Relaxed structures: amorphous Si64Al28Ba8 oxynitride with 35% N

A learned potential made each cell by melting and quenching, and DFT then relaxed it at 0 K.

A cell of the glass, with its volume free (Al11Ba3N21O38Si25), relaxed in r2SCAN+rVV10:
98
Lattice="10.7352 0 0 0 10.7352 0 0 0 10.7352" pbc="T T T"
O 8.775 1.193 0.147
O 6.102 8.282 0.121
O 5.136 5.885 0.512
Si 10.077 0.392 0.723
N 9.838 9.422 0.755
N 3.9 9.832 0.831
Al 6.604 6.762 0.931
O 1.715 8.293 0.888
O 0.798 4.479 1.327
O 10.178 6.836 1.552
N 5.777 3.778 1.813
Si 2.716 9.209 1.848
Si 9.68 8.329 2.013
O 10.317 0.684 2.335
O 7.139 1.431 2.288
Si 10.678 5.463 2.269
O 8.125 8.117 2.403
Ba 6.092 9.77 2.378
O 4.333 1.598 2.488
O 3.689 5.384 2.59
Si 5.815 2.39 2.721
N 6.461 6.345 2.747
N 2.038 10.594 2.73
O 9.543 4.579 2.949
Si 5.273 5.103 2.854
O 3.136 8.15 3.003
O 10.488 8.935 3.335
Al 2.738 6.532 3.356
Si 3.229 0.862 3.52
O 0.954 6.119 3.475
Si 0.432 10.53 3.461
Si 7.81 1.512 3.846
Si 7.431 7.294 3.833
O 9.19 2.303 4.157
O 4.282 10.567 4.227
O 7.832 10.714 4.312
N 6.389 2.317 4.37
Si 9.361 3.922 4.444
O 2.54 1.931 4.496
N 5.156 4.589 4.562
N 6.473 8.428 4.62
N 8.811 7.035 4.812
N 0.188 10.561 5.12
N 7.964 4.406 5.231
Si 0.82 5.986 5.235
N 2.666 6.026 5.238
Si 6.462 3.724 5.34
Al 9.826 8.554 5.281
N 10.528 4.693 5.497
Si 7.151 9.685 5.473
Si 3.979 4.858 5.735
Si 4.369 10.163 5.809
O 3.801 8.632 5.869
Al 8.937 5.685 6.123
N 0.394 7.422 6.121
Al 2.728 2.033 6.254
Si 3.457 7.173 6.335
N 8.518 9.398 6.445
N 5.914 10.34 6.447
O 3.437 0.472 6.583
Si 0.59 0.155 6.695
O 4.672 6.14 6.667
N 3.531 3.593 6.772
O 6.136 3.553 6.946
O 1.237 1.623 7.248
O 1.399 9.628 7.307
Si 1.146 8.044 7.533
O 2.558 7.239 7.645
O 8.468 5.668 7.818
O 10.114 0.308 7.851
Si 4.829 3.358 7.941
Si 8.635 10.288 7.88
Ba 6.679 7.477 7.962
Al 5.784 0.392 8.104
N 7.558 0.744 8.482
O 4.832 1.815 8.501
O 9.489 2.735 8.822
Al 0.327 1.951 8.906
O 8.668 9.043 8.962
O 5.049 9.83 9.069
N 0.712 7.948 9.18
N 4.805 4.317 9.322
Al 8.615 4.769 9.345
Si 8.233 1.925 9.51
O 1.343 3.215 9.689
O 7.401 3.296 9.892
O 10.19 5.118 9.95
O 3.654 7.685 9.898
Al 10.023 8.678 9.898
Al 3.904 5.7 10.057
Si 1.96 7.451 10.235
N 2.12 5.783 10.251
O 0.507 0.799 10.355
Si 0.9 4.624 10.398
Si 4.673 8.96 10.37
O 7.487 5.7 10.493
Ba 3.265 1.644 10.687
Al 6.114 4.355 10.719

A cell of the glass, with its volume free (Al11Ba3N21O40Si26), relaxed in r2SCAN+rVV10:
101
Lattice="10.9162 0 0 0 10.9162 0 0 0 10.9162" pbc="T T T"
N 7.04 3.594 0.034
Si 1.045 0.582 0.089
Si 2.328 6.618 0.097
O 8.603 7.605 0.149
N 1.707 5.007 0.349
Si 8.553 2.895 0.501
O 4.748 9.774 0.601
O 1.791 10.149 0.553
N 10.175 3.736 0.801
N 7.374 10.004 0.792
O 3.924 3.458 0.941
O 1.311 7.607 0.863
O 10.282 9.433 0.916
Si 2.993 2.144 1.223
O 0.124 1.172 1.293
O 3.531 6.222 1.267
Al 5.301 6.311 1.33
Si 0.844 9.077 1.347
Si 2.883 4.644 1.601
Al 6.348 3.301 1.774
O 3.626 0.865 1.936
Si 0.079 2.639 1.978
Si 4.471 10.426 2.046
N 8.043 2.623 2.089
O 5.917 7.625 2.245
N 1.798 2.924 2.273
O 5.991 5.006 2.331
Ba 8.546 6.175 2.323
Si 7.495 10.202 2.453
O 8.807 0.143 2.853
O 1.004 9.264 2.904
O 3.8 9.265 3.038
N 5.917 10.698 3.02
N 5.431 2.626 3.197
Si 8.691 1.704 3.317
N 3.303 4.732 3.297
N 10.263 2.419 3.573
Al 5.52 8.636 3.6
O 7.626 8.977 3.727
Si 2.3 3.507 3.864
Al 5.063 4.309 3.867
Al 2.245 9.513 4.037
Si 5.979 1.337 4.099
O 0.984 4.344 4.39
O 7.607 1.587 4.55
O 9.29 4.683 4.641
O 2.654 0.11 4.695
Si 10.503 3.599 4.796
O 8.379 6.959 4.947
O 2.828 2.582 5.078
O 5.015 7.993 5.135
O 1.556 8.486 5.301
Si 8.242 8.581 5.279
N 5.202 1.01 5.516
Si 3.564 1.136 5.502
N 5.101 4.825 5.558
Si 8.858 5.688 5.888
Ba 2.775 6.126 5.852
N 9.65 9.075 6.101
O 10.687 3.292 6.34
Si 0.431 8.957 6.427
N 7.089 8.91 6.543
O 7.608 5.078 6.661
Si 5.525 8.208 6.675
O 10.136 5.95 6.803
O 0.841 10.515 6.808
Si 5.963 5.037 6.939
O 3.339 0.737 7.162
Ba 6.849 1.812 7.493
O 5.555 6.664 7.492
N 4.247 8.758 7.687
Al 8.574 9.206 7.688
Si 1.772 0.43 7.788
Si 10.764 2.66 7.842
N 0.843 8.008 7.801
O 1.331 1.948 7.852
N 9.427 1.706 7.953
N 5.77 4.109 8.336
Al 10.462 6.807 8.305
Al 4.244 10.47 8.29
O 8.834 7.612 8.471
Al 2.452 8.47 8.526
O 2.499 10.303 8.887
O 0.121 3.681 9.099
Al 4.886 7.202 9.198
N 8.743 10.162 9.205
Si 9.483 0.746 9.293
O 5.594 10.814 9.353
O 7.704 5.664 9.496
O 0.188 0.434 9.661
N 3.103 7.222 9.666
Si 7.792 7.246 9.721
Si 6.436 4.643 9.762
O 10.701 6.025 9.849
N 6.354 8.207 9.763
Si 0.212 4.584 10.46
O 5.428 5.812 10.503
O 8.87 1.558 10.578
Si 6.108 9.728 10.557
O 2.237 1.693 10.787
Al 8.887 9.377 10.888

A cell of the glass, with its volume free (Al11Ba4N21O39Si25), relaxed in r2SCAN+rVV10:
100
Lattice="11.1281 0 0 0 11.1281 0 0 0 11.1281" pbc="T T T"
Al 9.32 0.78 0.024
Si 9.546 9.031 0.13
O 7.421 2.768 0.349
O 8.599 5.397 0.284
O 1.383 2.441 0.548
O 7.846 0.053 0.645
O 3.94 1.806 0.606
Si 2.417 1.181 0.67
O 10.138 1.583 1.318
O 10.731 4.217 1.39
Ba 1.156 6.459 1.491
N 0.911 9.324 1.512
O 6.292 9.316 1.523
Si 0.128 2.684 1.57
Si 4.343 5.519 1.56
N 5.272 4.128 1.665
Si 9.179 4.845 1.69
N 9.055 9.077 1.825
O 5.1 6.896 1.85
Si 7.595 10.186 1.861
Si 4.594 2.615 1.954
Al 6.954 3.243 2.009
N 2.269 0.592 2.268
O 5.921 1.813 2.405
O 9.729 6.3 2.369
Si 1.93 10.104 2.631
N 8.385 3.955 2.819
O 3.156 5.498 2.808
Al 5.928 8.072 2.751
Al 10.725 9.522 2.794
Si 8.944 7.604 2.88
O 3.269 9.253 2.948
O 3.387 2.797 3.025
O 0.731 2.603 3.14
O 7.468 7.412 3.358
O 7.545 10.732 3.384
Si 2.182 1.827 3.462
O 10.118 8.201 3.907
N 0.809 10.196 3.987
O 1.193 6.27 4.313
N 5.546 9.084 4.299
Si 2.86 5.962 4.402
Si 3.849 8.905 4.478
Si 6.403 10.502 4.557
O 5.313 0.622 4.844
N 3.643 7.324 4.848
Ba 10.216 3.934 4.939
O 2.369 1.443 5.006
Al 0.107 7.391 5.095
O 3.263 4.882 5.576
N 3.088 9.973 5.585
Si 1.415 10.107 5.558
Al 3.692 0.565 5.802
O 10.116 6.442 5.948
N 7.26 10.753 6.032
O 0.507 8.728 6.211
Al 6.163 1.093 6.404
Ba 5.562 6.665 6.441
N 7.911 5.276 6.709
O 0.876 10.931 6.904
N 6.346 2.833 6.972
Si 8.992 6.493 7.097
Si 8.026 9.773 7.13
O 9.133 2.808 7.193
Si 7.699 3.759 7.324
O 1.104 4.692 7.256
Al 2.835 4.8 7.3
N 8.193 8.036 7.292
N 4.536 0.984 7.354
O 9.562 10.249 7.423
Si 11.099 9.728 7.577
Si 4.959 2.452 8.049
N 3.852 3.669 8.433
O 6.923 9.686 8.478
N 3.627 6.189 8.56
Al 0.257 4.954 8.715
N 9.804 6.277 8.687
Si 9.405 2.756 8.851
Si 7.578 8.221 8.937
N 0.358 8.933 8.992
N 7.994 3.819 9.1
O 10.723 3.492 9.336
O 6.993 6.783 9.308
O 9.155 1.352 9.533
O 5.815 2.063 9.474
Si 10.993 7.368 9.477
Si 4.255 4.908 9.597
N 1.086 6.232 9.744
Al 8.272 5.599 9.753
Si 2.724 6.763 9.925
O 5.792 4.585 10.063
Si 6.719 3.248 10.152
O 8.308 8.722 10.288
O 2.605 8.283 10.521
Ba 5.215 10.799 10.453
O 2.264 11.094 10.736
Al 1.306 9.567 10.758
O 10.297 10.41 10.918
O 10.475 7.715 11.031
N 3.526 5.611 11.074

A cell of the glass, with its volume free (Al11Ba3N21O38Si25), relaxed in r2SCAN+rVV10:
98
Lattice="10.8068 0 0 0 10.8068 0 0 0 10.8068" pbc="T T T"
O 4.655 2.47 0.091
Al 7.808 7.816 0.256
N 2.293 9.2 0.257
Al 2.903 3.262 0.527
Al 5.501 0.877 0.578
Si 0.169 1.893 0.579
Si 5.335 6.257 0.728
O 0.414 0.397 0.996
Ba 0.496 6.41 1.041
N 6.56 7.166 1.276
Si 1.356 9.93 1.42
N 4.434 10.544 1.366
O 6.924 1.155 1.537
Ba 7.923 3.726 1.49
O 10.744 3.058 1.647
O 4.341 5.697 1.892
O 0.372 8.826 2.076
N 2.478 3.656 2.22
O 2.12 10.435 2.749
Si 3.756 4.539 2.906
Si 3.726 10.578 2.863
Si 7.378 0.714 3.067
Al 0.805 3.425 3.221
N 9.685 7.245 3.17
O 8.636 1.729 3.279
N 5.167 3.635 3.431
O 7.765 9.988 3.445
O 8.353 4.97 3.548
Si 0.057 8.333 3.625
O 3.779 1.196 3.652
N 0.488 5.14 3.793
Ba 6.335 7.543 3.821
O 4.275 9.338 3.778
Si 9.726 5.832 4.053
O 6.252 1.168 4.151
Si 4.951 2.114 4.237
O 0.052 2.317 4.388
N 3.476 5.293 4.439
N 1.598 7.867 4.605
Si 9.315 1.997 4.8
Al 1.781 5.943 4.877
N 10.424 9.413 4.856
Si 4.857 4.433 5.024
Al 3.244 8.772 5.039
Al 8.651 9.755 5.003
Al 7.926 4.755 5.326
O 8.545 3.19 5.547
O 9.215 5.938 5.616
N 8.775 0.635 5.727
N 4.572 2.858 5.748
N 6.157 5.215 5.758
O 7.703 8.47 5.906
Si 0.93 9.033 5.853
O 4.35 7.978 6.144
N 2.338 10.003 6.102
O 1.578 5.839 6.61
Si 8.629 0.679 7.374
Si 4.335 2.467 7.361
Si 7.539 7.777 7.381
N 0.559 8.33 7.407
O 4.259 0.814 7.461
Al 5.982 5.175 7.582
Si 3.003 10.546 7.558
Si 4.557 8.06 7.736
Si 0.872 6.616 7.792
O 7.311 0.022 8.049
O 8.559 2.168 8.012
O 2.832 2.869 7.96
N 7.511 6.127 7.994
O 9.914 10.67 8.028
O 4.448 6.342 8.153
O 8.792 8.322 8.235
N 6.136 8.488 8.178
O 0.252 2.866 8.337
N 5.397 3.507 8.31
O 10.309 5.949 8.323
Si 10.169 9.119 8.4
O 1.849 0.533 8.489
N 3.46 9.158 8.58
Si 1.633 2.127 8.704
Si 9.569 2.857 9
Si 8.858 5.823 8.998
Si 6.68 9.823 9.122
N 1.872 6.762 9.201
O 8.905 4.242 9.51
Si 3.369 6.104 9.486
Al 1.741 8.61 9.456
O 0.004 8.879 9.837
Si 4.938 3.814 9.903
O 5.443 10.601 9.899
N 3.401 4.538 10.104
O 7.644 9.365 10.343
O 9.722 1.984 10.372
O 1.604 2.311 10.442
O 8.897 6.599 10.455
O 4.262 7.078 10.537
O 5.937 4.888 10.673
Al 3.992 9.59 10.658

A cell of the glass, with its volume free (Al11Ba3N21O40Si26), relaxed in r2SCAN+rVV10:
101
Lattice="10.932 0 0 0 10.932 0 0 0 10.932" pbc="T T T"
O 6.578 8.723 0.173
Al 5.683 1.718 0.386
O 2.386 3.055 0.445
O 1.285 8.156 0.442
O 4.393 0.539 0.612
O 3.943 8.967 0.661
Ba 7.679 6.36 0.793
Al 1.294 4.298 1.16
O 4.153 4.889 1.172
Al 9.785 1.018 1.359
O 10.566 4.086 1.468
O 10.329 9.224 1.717
O 0.548 0.766 1.835
N 8.323 10.78 1.84
Si 0.812 8.452 1.956
N 8.652 2.325 2.065
Si 4.555 0.497 2.289
N 5.924 1.534 2.261
Si 3.712 8.842 2.307
Si 7.536 1.174 2.526
Si 9.485 3.657 2.586
O 1.988 5.11 2.648
Si 3.595 5.543 2.561
N 2.045 9.504 2.574
Si 9.033 9.508 2.613
O 3.06 1.074 2.702
N 4.109 7.198 2.701
Si 1.661 0.258 2.943
O 0.426 7.19 2.859
O 8.218 8.093 2.861
O 8.542 4.935 2.976
N 4.733 9.946 3.153
O 10.219 3.162 3.949
N 4.307 5.089 4.046
Al 1.082 6.056 4
O 9.455 10.008 4.133
Si 4.94 6.689 4.198
O 6.584 3.437 4.275
N 6.631 6.443 4.333
O 1.087 0.71 4.394
O 7.483 0.864 4.379
Si 7.665 7.775 4.402
Al 7.586 4.829 4.463
O 2.281 3.138 4.675
O 4.765 1.856 4.95
O 2.264 6.847 4.946
Si 6.414 2.053 5.003
Al 3.901 3.627 5.024
Al 5.215 9.585 4.975
N 7.063 9.222 5.08
N 10.824 5.359 5.226
Si 8.279 10.376 5.185
Si 1.476 1.947 5.403
Si 10.158 3.823 5.441
O 8.839 7.237 5.372
N 4.603 7.892 5.393
N 8.529 4.108 6.046
Si 10.095 6.562 6.125
Si 3.147 7.444 6.121
N 0.162 2.644 6.276
O 0.264 7.735 6.267
N 4.874 10.727 6.415
O 2.492 1.234 6.473
O 6.876 1.99 6.545
Si 4.103 1.444 6.606
O 9.011 10.57 6.617
O 4.206 3.246 6.767
O 2.422 8.669 7.047
O 3.553 6.274 7.189
Si 7.72 3.212 7.317
Ba 6.257 6.663 7.433
Si 0.994 8.139 7.645
Al 10.367 1.917 7.678
O 9.619 6.27 7.673
O 6.497 3.984 8.123
Si 9.687 10.204 8.121
Si 5.119 10.783 8.059
O 10.896 0.381 8.233
N 4.511 1.375 8.366
N 8.793 2.389 8.376
Al 4.868 3.247 8.522
N 10.533 8.758 8.483
O 1.545 7.023 8.781
Al 3.274 6.238 8.922
Si 9.467 7.384 8.883
N 7.905 7.859 9.043
N 5.607 9.63 9.133
O 3.575 4.465 9.238
N 8.386 10.535 9.216
Si 7.266 9.282 9.638
Si 8.497 1.296 9.701
N 4.651 7.04 9.742
O 10.025 6.664 10.242
O 7.119 1.582 10.429
Al 0.828 6.808 10.427
Si 5.005 8.476 10.446
Ba 1.987 0.375 10.513
O 4.974 3.092 10.487
O 9.87 1.344 10.589
Si 3.627 3.982 10.845
O 1.739 5.431 10.851

A cell of the glass, with its volume free (Al11Ba3N21O38Si25), relaxed in r2SCAN+rVV10:
98
Lattice="10.8065 0 0 0 10.8065 0 0 0 10.8065" pbc="T T T"
Si 8.442 7.021 0.119
N 1.34 7.593 0.105
O 10.127 3.863 0.158
O 4.861 6.254 0.348
O 7.619 0.035 0.439
O 7.738 2.741 0.437
N 3.866 9.137 0.372
Si 0.165 2.451 0.508
Si 8.599 4.299 0.563
Al 3.346 0.199 0.822
O 7.555 8.216 0.939
N 9.82 1.303 1.027
Si 2.389 8.596 1.007
N 9.661 6.779 1.24
Si 2.181 4.151 1.288
Si 0.508 6.655 1.269
O 1.731 10.137 1.347
Al 4.662 7.588 1.384
Si 4.635 2.773 1.601
Si 7.806 9.703 1.586
N 1.364 2.71 1.681
O 4.125 1.271 1.897
O 1.258 5.367 1.857
O 3.6 3.962 2.117
O 8.393 4.372 2.179
Al 7.557 2.853 2.314
N 3.038 7.694 2.256
N 9.408 9.788 2.398
O 5.867 3.098 2.594
Si 9.437 0.868 2.668
O 0.561 7.634 2.717
Al 9.548 7.875 2.723
O 6.668 9.945 2.745
O 5.642 7.627 2.841
Al 0.571 10.07 2.753
O 0.142 0.885 3.375
N 8.237 1.662 3.429
Al 1.402 2.239 3.534
Si 2.064 7.793 3.586
Si 5.885 8.92 3.784
N 1.666 9.378 4.018
O 2.654 1.133 4.169
Ba 5.052 5.4 4.207
O 9.036 7.316 4.196
N 4.475 9.658 4.479
O 2.475 6.604 4.58
Si 2.84 10.409 4.649
N 1.143 3.57 4.792
Ba 5.934 1.445 4.985
O 6.861 8.472 5.027
Al 1.662 5.325 5.4
O 7.242 5.841 5.438
Si 7.971 7.258 5.39
Ba 9.039 3.844 5.549
O 0.187 6.072 5.954
O 5.12 3.687 6.057
Si 4.399 9.383 6.218
N 2.857 10.205 6.373
Si 1.433 3.224 6.462
O 7.823 1.816 6.613
O 4.478 7.814 6.607
O 0.611 8.718 6.625
N 2.608 4.419 6.799
O 5.527 10.401 6.752
Si 10.65 7.313 6.926
N 8.933 7.514 6.858
N 0.174 2.686 7.315
Si 4.221 4.03 7.347
Si 1.52 9.842 7.4
O 0.483 0.16 7.916
Si 7.655 2.151 8.162
Al 4.897 7.168 8.179
Si 8.098 8.018 8.248
O 4.018 2.7 8.292
O 7.588 3.783 8.302
O 7.733 9.554 8.255
Al 6.266 10.388 8.309
O 0.525 6.939 8.395
O 6.76 7.006 8.368
Si 10.72 1.57 8.533
N 4.97 5.195 8.455
N 2.248 9.164 8.817
N 6.324 1.321 8.941
Al 6.813 5.207 8.914
O 5.077 9.037 8.863
N 9.04 1.532 9.099
O 3.202 6.834 9.069
Si 1.744 7.574 9.239
Si 4.783 1.87 9.452
Si 3.734 9.693 9.532
O 8.974 7.75 9.585
N 3.799 0.543 9.878
O 0.767 1.887 9.914
Al 3.892 5.417 9.988
N 7.782 5.504 10.503
O 2.543 4.495 10.573
Si 8.52 1.31 10.703
O 4.898 2.891 10.794
